Relaxed structures from a DFT study of the etch step (*Si)SiF3 + HF(g) → *SiH + SiF4(g) (HF breaking the last Si-Si back bond; once the site has reacted with 2 F2; Ge in place of one of the site's Si neighbours) on Si(100)-(2×1), with one F on each dimer atom

They can include metastable forms and reference structures, such as a clean host or a free molecule. Learned potentials proposed many of the starting structures, and made any amorphous part.

A slab (F12GeH16Si55), relaxed in r2SCAN+rVV10 with the first 32 atoms held:
84
Lattice="10.8715 0 0 0 10.8715 0 0 0 25" pbc="T T F"
H 0.81 0.81 6
H 6.24 0.8 6
H 1.91 1.91 6
H 7.35 1.91 6
H 3.52 3.52 6
H 8.96 3.52 6
H 4.63 4.63 6
H 10.07 4.63 6
H 0.8 6.24 6
H 6.24 6.24 6
H 1.91 7.35 6
H 7.35 7.35 6
H 3.52 8.96 6
H 8.96 8.96 6
H 4.63 10.07 6
H 10.07 10.07 6
Si 0 0 6.93
Si 5.44 0 6.93
Si 2.72 2.72 6.93
Si 8.15 2.72 6.93
Si 0 5.44 6.93
Si 5.44 5.44 6.93
Si 2.72 8.15 6.93
Si 8.15 8.15 6.93
Si 4.08 1.36 8.29
Si 9.51 1.36 8.29
Si 1.36 4.08 8.29
Si 6.79 4.08 8.29
Si 4.08 6.79 8.29
Si 9.51 6.79 8.29
Si 1.36 9.51 8.29
Si 6.79 9.51 8.29
Si 10.858 2.736 9.64
Si 2.698 5.457 9.65
Si 0.02 8.136 9.647
Si 2.741 10.846 9.617
Si 8.132 0.02 9.65
Si 5.458 2.705 9.65
Si 8.151 5.426 9.668
Si 5.423 8.154 9.651
Si 1.344 1.314 10.904
Si 4.064 4.069 10.94
Si 9.5 9.499 10.937
Si 6.737 6.76 11.003
Si 4.094 9.533 11.028
Si 6.804 1.377 11.079
Si 9.537 4.093 11.061
Si 1.39 6.824 11.075
Si 2.741 2.636 12.203
Si 8.138 8.144 12.268
Si 10.862 10.861 12.268
Si 5.341 5.399 12.368
Si 2.749 8.222 12.439
Si 5.436 10.868 12.444
Si 8.176 2.755 12.455
Si 0.003 5.491 12.456
Ge 1.323 3.864 13.648
Si 9.56 1.309 13.723
Si 4 1.372 13.723
Si 9.461 6.872 13.742
Si 6.891 9.511 13.72
Si 1.303 9.571 13.737
Si 6.765 4.148 13.753
Si 4.153 6.882 13.774
F 2.739 4.461 14.646
Si 6.014 7.734 14.933
Si 10.365 8.676 14.938
Si 8.68 10.387 14.936
Si 2.219 0.465 14.98
Si 0.464 2.122 15.012
Si 5.473 2.66 15.022
Si 7.669 5.968 14.953
F 1.238 6.25 15.431
F 6.505 1.592 15.619
Si 2.798 6.531 15.64
F 2.748 8.049 16.14
F 4.787 3.353 16.267
F 5.636 8.088 16.448
F 2.655 0.1 16.471
F 0.068 2.571 16.49
F 8.046 5.575 16.457
F 10.672 8.363 16.474
F 8.372 10.702 16.47
F 3.339 5.709 16.859

A slab (F13GeH17Si55), relaxed in r2SCAN+rVV10 with the first 32 atoms held:
86
Lattice="10.8715 0 0 0 10.8715 0 0 0 25" pbc="T T F"
H 0.81 0.81 6
H 6.24 0.8 6
H 1.91 1.91 6
H 7.35 1.91 6
H 3.52 3.52 6
H 8.96 3.52 6
H 4.63 4.63 6
H 10.07 4.63 6
H 0.8 6.24 6
H 6.24 6.24 6
H 1.91 7.35 6
H 7.35 7.35 6
H 3.52 8.96 6
H 8.96 8.96 6
H 4.63 10.07 6
H 10.07 10.07 6
Si 0 0 6.93
Si 5.44 0 6.93
Si 2.72 2.72 6.93
Si 8.15 2.72 6.93
Si 0 5.44 6.93
Si 5.44 5.44 6.93
Si 2.72 8.15 6.93
Si 8.15 8.15 6.93
Si 4.08 1.36 8.29
Si 9.51 1.36 8.29
Si 1.36 4.08 8.29
Si 6.79 4.08 8.29
Si 4.08 6.79 8.29
Si 9.51 6.79 8.29
Si 1.36 9.51 8.29
Si 6.79 9.51 8.29
Si 8.134 0.023 9.649
Si 5.461 2.707 9.649
Si 10.857 2.737 9.643
Si 2.696 5.455 9.649
Si 0.018 8.133 9.646
Si 5.424 8.152 9.648
Si 2.74 10.848 9.616
Si 8.152 5.424 9.671
Si 1.344 1.315 10.907
Si 4.065 4.071 10.937
Si 9.502 9.501 10.934
Si 6.737 6.76 11.004
Si 4.093 9.532 11.021
Si 6.82 1.393 11.078
Si 9.537 4.092 11.071
Si 1.374 6.809 11.075
Si 2.747 2.638 12.201
Si 8.141 8.146 12.264
Si 10.861 10.86 12.27
Si 5.449 0.004 12.417
Si 5.336 5.401 12.369
Si 2.735 8.213 12.415
Si 8.182 2.765 12.483
Si 10.868 5.478 12.48
Si 9.581 1.31 13.743
Si 4.022 1.365 13.7
Ge 1.33 3.843 13.667
Si 6.893 9.529 13.699
Si 1.302 9.551 13.722
Si 6.758 4.172 13.773
Si 4.128 6.886 13.756
Si 9.441 6.869 13.754
F 2.751 4.46 14.658
Si 5.966 7.781 14.904
Si 10.362 8.672 14.935
Si 8.681 10.386 14.933
Si 2.267 0.417 14.951
Si 0.526 2.062 15.024
Si 5.473 2.657 15.019
Si 7.611 6.028 14.962
F 9.47 4.025 15.534
F 1.226 6.199 15.475
F 6.521 1.601 15.616
Si 2.79 6.506 15.631
F 2.719 8.024 16.13
F 4.775 3.318 16.276
F 2.717 0.051 16.439
F 5.587 8.153 16.416
H 9.524 4.114 16.458
F 7.878 5.77 16.529
F 10.671 8.355 16.473
F 8.366 10.693 16.471
F 0.262 2.378 16.576
F 3.374 5.705 16.847

A slab (F13GeH17Si55), relaxed in r2SCAN+rVV10 with the first 32 atoms held:
86
Lattice="10.8715 0 0 0 10.8715 0 0 0 25" pbc="T T F"
H 0.81 0.81 6
H 6.24 0.8 6
H 1.91 1.91 6
H 7.35 1.91 6
H 3.52 3.52 6
H 8.96 3.52 6
H 4.63 4.63 6
H 10.07 4.63 6
H 0.8 6.24 6
H 6.24 6.24 6
H 1.91 7.35 6
H 7.35 7.35 6
H 3.52 8.96 6
H 8.96 8.96 6
H 4.63 10.07 6
H 10.07 10.07 6
Si 0 0 6.93
Si 5.44 0 6.93
Si 2.72 2.72 6.93
Si 8.15 2.72 6.93
Si 0 5.44 6.93
Si 5.44 5.44 6.93
Si 2.72 8.15 6.93
Si 8.15 8.15 6.93
Si 4.08 1.36 8.29
Si 9.51 1.36 8.29
Si 1.36 4.08 8.29
Si 6.79 4.08 8.29
Si 4.08 6.79 8.29
Si 9.51 6.79 8.29
Si 1.36 9.51 8.29
Si 6.79 9.51 8.29
Si 8.131 0.027 9.648
Si 10.852 2.737 9.641
Si 0.024 8.135 9.647
Si 5.422 8.148 9.648
Si 2.74 10.846 9.618
Si 5.459 2.706 9.653
Si 8.148 5.425 9.667
Si 2.704 5.455 9.651
Si 1.343 1.319 10.903
Si 4.075 4.077 10.949
Si 9.505 9.508 10.927
Si 6.737 6.757 11.004
Si 4.092 9.522 11.023
Si 6.806 1.381 11.084
Si 9.521 4.087 11.064
Si 1.396 6.821 11.075
Si 2.744 2.642 12.198
Si 8.137 8.155 12.245
Si 10.864 10.864 12.268
Si 5.355 5.399 12.394
Si 10.864 5.491 12.437
Si 2.756 8.214 12.449
Si 5.44 10.853 12.428
Si 8.157 2.764 12.483
Ge 1.299 3.857 13.629
Si 3.999 1.35 13.692
Si 9.557 1.308 13.726
Si 9.45 6.879 13.705
Si 6.891 9.501 13.711
Si 1.3 9.564 13.736
Si 6.755 4.154 13.821
Si 4.174 6.888 13.798
F 2.702 4.505 14.65
Si 10.355 8.667 14.924
Si 8.676 10.382 14.928
Si 2.225 0.456 14.969
Si 0.468 2.113 15.01
Si 5.435 2.624 15.032
Si 7.709 5.979 14.989
Si 6.035 7.743 14.974
F 1.172 6.24 15.377
Si 2.74 6.463 15.592
F 6.477 1.582 15.653
F 2.72 7.958 16.164
F 4.613 3.2 16.261
F 8.318 5.612 16.417
F 5.634 8.213 16.447
F 2.673 0.095 16.457
F 0.091 2.569 16.491
F 10.655 8.346 16.46
F 8.366 10.693 16.463
F 3.203 5.618 16.86
F 5.815 5.435 17.022
H 4.905 5.299 17.18

A slab (F13GeH17Si55), relaxed in r2SCAN+rVV10 with the first 32 atoms held:
86
Lattice="10.8715 0 0 0 10.8715 0 0 0 25" pbc="T T F"
H 0.81 0.81 6
H 6.24 0.8 6
H 1.91 1.91 6
H 7.35 1.91 6
H 3.52 3.52 6
H 8.96 3.52 6
H 4.63 4.63 6
H 10.07 4.63 6
H 0.8 6.24 6
H 6.24 6.24 6
H 1.91 7.35 6
H 7.35 7.35 6
H 3.52 8.96 6
H 8.96 8.96 6
H 4.63 10.07 6
H 10.07 10.07 6
Si 0 0 6.93
Si 5.44 0 6.93
Si 2.72 2.72 6.93
Si 8.15 2.72 6.93
Si 0 5.44 6.93
Si 5.44 5.44 6.93
Si 2.72 8.15 6.93
Si 8.15 8.15 6.93
Si 4.08 1.36 8.29
Si 9.51 1.36 8.29
Si 1.36 4.08 8.29
Si 6.79 4.08 8.29
Si 4.08 6.79 8.29
Si 9.51 6.79 8.29
Si 1.36 9.51 8.29
Si 6.79 9.51 8.29
Si 10.857 2.737 9.64
Si 0.021 8.136 9.647
Si 2.742 10.845 9.615
Si 8.131 0.021 9.65
Si 5.457 2.707 9.651
Si 8.15 5.426 9.669
Si 2.699 5.456 9.65
Si 5.423 8.153 9.651
Si 1.343 1.312 10.9
Si 4.063 4.07 10.944
Si 9.5 9.5 10.935
Si 6.734 6.757 11.005
Si 4.094 9.533 11.026
Si 6.804 1.38 11.079
Si 9.538 4.094 11.062
Si 1.391 6.826 11.076
Si 2.738 2.631 12.199
Si 8.138 8.143 12.264
Si 10.86 10.863 12.267
Si 5.337 5.402 12.377
Si 2.752 8.222 12.44
Si 5.435 10.868 12.44
Si 8.173 2.759 12.456
Si 0.01 5.488 12.455
Si 9.564 1.317 13.722
Si 4 1.371 13.719
Ge 1.332 3.865 13.651
Si 9.46 6.866 13.736
Si 6.892 9.513 13.714
Si 1.308 9.576 13.735
Si 6.763 4.151 13.76
Si 4.15 6.887 13.785
F 2.764 4.442 14.622
Si 6.017 7.74 14.931
Si 10.356 8.685 14.911
Si 8.677 10.396 14.926
Si 2.218 0.471 14.982
Si 0.465 2.129 15.016
Si 5.476 2.65 15.022
Si 7.67 5.972 14.957
F 1.272 6.252 15.41
F 6.519 1.575 15.594
Si 2.819 6.553 15.675
F 2.753 8.068 16.173
F 4.798 3.316 16.284
F 5.646 8.103 16.446
F 2.651 0.101 16.472
F 0.062 2.569 16.494
F 8.059 5.593 16.461
F 10.642 8.379 16.473
F 8.38 10.692 16.467
F 3.432 5.699 16.829
H 0.557 7.326 17.784
F 1.126 6.687 18.141

A slab (F9GeH17Si54), relaxed in r2SCAN+rVV10 with the first 32 atoms held:
81
Lattice="10.8715 0 0 0 10.8715 0 0 0 25" pbc="T T F"
H 0.81 0.81 6
H 6.24 0.8 6
H 1.91 1.91 6
H 7.35 1.91 6
H 3.52 3.52 6
H 8.96 3.52 6
H 4.63 4.63 6
H 10.07 4.63 6
H 0.8 6.24 6
H 6.24 6.24 6
H 1.91 7.35 6
H 7.35 7.35 6
H 3.52 8.96 6
H 8.96 8.96 6
H 4.63 10.07 6
H 10.07 10.07 6
Si 0 0 6.93
Si 5.44 0 6.93
Si 2.72 2.72 6.93
Si 8.15 2.72 6.93
Si 0 5.44 6.93
Si 5.44 5.44 6.93
Si 2.72 8.15 6.93
Si 8.15 8.15 6.93
Si 4.08 1.36 8.29
Si 9.51 1.36 8.29
Si 1.36 4.08 8.29
Si 6.79 4.08 8.29
Si 4.08 6.79 8.29
Si 9.51 6.79 8.29
Si 1.36 9.51 8.29
Si 6.79 9.51 8.29
Si 8.131 0.018 9.648
Si 5.454 2.698 9.649
Si 10.867 2.731 9.646
Si 8.162 5.418 9.639
Si 2.699 5.451 9.649
Si 0.02 8.129 9.644
Si 5.417 8.164 9.645
Si 2.729 0 9.653
Si 4.088 4.085 10.94
Si 6.793 6.789 10.946
Si 9.519 9.514 10.93
Si 1.381 1.394 10.984
Si 9.503 4.064 11.036
Si 4.071 9.512 11.046
Si 6.786 1.354 11.076
Si 1.362 6.791 11.071
Si 2.767 2.765 12.33
Si 5.434 5.427 12.279
Si 8.146 8.166 12.26
Si 0.009 10.867 12.265
Si 8.166 2.714 12.447
Si 10.811 5.456 12.421
Si 2.732 8.157 12.443
Si 5.416 10.853 12.455
Si 9.504 1.228 13.72
Si 6.773 4.137 13.718
Si 4.171 6.786 13.705
Si 9.434 6.85 13.722
Si 6.834 9.449 13.732
Si 1.303 9.538 13.719
Si 4.003 1.371 13.752
Ge 1.191 3.912 13.755
H 3.403 5.894 14.604
Si 5.946 7.662 14.943
Si 10.369 8.632 14.921
Si 8.633 10.312 14.942
Si 2.196 0.439 14.965
Si 0.391 2.047 14.998
Si 5.42 2.736 15.026
Si 7.651 5.944 14.95
F 1.861 4.81 15.124
F 6.404 1.777 15.839
F 4.597 3.586 16.084
F 8.054 5.542 16.446
F 5.549 8.059 16.442
F 10.759 8.252 16.425
F 2.62 0.037 16.454
F 0.015 2.47 16.49
F 8.323 10.666 16.469
